Relaxed crystal structures

In(OH)2F (Cc), relaxed in r2SCAN+rVV10:
{"group": "Cc", "cell": {"a": 9.283, "b": 5.493, "c": 5.671, "beta": 121.71}, "sites": [["In", "4a", 0, 0.2389, 0], ["O", "4a", 0.0595, 0.0978, 0.7142], ["O", "4a", 0.2438, 0.388, 0.267], ["F", "4a", 0.4383, 0.0852, 0.778], ["H", "4a", 0.0187, 0.2174, 0.566], ["H", "4a", 0.2497, 0.521, 0.1595]]}

In(OH)2F·H2O (Pc), relaxed in r2SCAN+rVV10:
{"group": "Pc", "cell": {"a": 5.74, "b": 5.487, "c": 5.594, "beta": 121.04}, "sites": [["In", "2a", 0, 0.75, 0], ["O", "2a", 0.1125, 0.9035, 0.3983], ["O", "2a", -0.1036, 0.5976, 0.6027], ["O", "2a", 0.4139, 0.6309, 0.128], ["F", "2a", 0.607, 0.8714, 0.8675], ["H", "2a", 0.3045, 0.8786, 0.541], ["H", "2a", -0.0275, 0.7155, 0.5259], ["H", "2a", 0.5656, 0.6248, 0.3248], ["H", "2a", 0.4855, 0.7289, 0.0305]]}

In(OH)3·H2O (Pc), relaxed in r2SCAN+rVV10:
{"group": "Pc", "cell": {"a": 5.791, "b": 5.57, "c": 5.547, "beta": 120.15}, "sites": [["In", "2a", 0, 0.747, 0], ["O", "2a", 0.1132, 0.9061, 0.3977], ["O", "2a", -0.1068, 0.6008, 0.5948], ["O", "2a", 0.4049, 0.6252, 0.116], ["O", "2a", 0.6018, 0.8622, 0.8582], ["H", "2a", 0.2989, 0.8761, 0.5492], ["H", "2a", -0.0275, 0.7154, 0.5189], ["H", "2a", 0.5554, 0.6045, 0.3076], ["H", "2a", 0.4815, 0.717, 0.0129], ["H", "2a", 0.6104, 0.0179, 0.9393]]}

In(OH)2F·H2O (P21), relaxed in r2SCAN+rVV10:
{"group": "P2_1", "cell": {"a": 5.743, "b": 5.491, "c": 5.577, "beta": 121.07}, "sites": [["In", "2a", -0.0074, 0.75, 0.2473], ["O", "2a", 0.1117, 0.9014, 0.6513], ["O", "2a", -0.1082, 0.5949, 0.8527], ["O", "2a", 0.4033, 0.6208, 0.3817], ["F", "2a", 0.6002, 0.8686, 0.1261], ["H", "2a", 0.3027, 0.8737, 0.7961], ["H", "2a", -0.0357, 0.7134, 0.7731], ["H", "2a", 0.5568, 0.6196, 0.5785], ["H", "2a", 0.4744, 0.7101, 0.278]]}

In(OH)2F·H2O (P-1), relaxed in r2SCAN+rVV10:
{"group": "P-1", "cell": {"a": 6.539, "b": 5.789, "c": 5.921, "alpha": 85.3, "beta": 108.25, "gamma": 125.62}, "sites": [["In", "2i", -0.0087, 0.8579, 0.7601], ["O", "2i", 0.2121, 0.0174, 0.1265], ["O", "2i", 0.2088, 0.2678, 0.6198], ["O", "2i", 0.3063, 0.5809, 0.1978], ["F", "2i", 0.2391, 0.7341, 0.7628], ["H", "2i", 0.3914, 0.0714, 0.1992], ["H", "2i", 0.1975, 0.4154, 0.6713], ["H", "2i", 0.4901, 0.6305, 0.265], ["H", "2i", 0.2849, 0.6377, 1.0353]]}
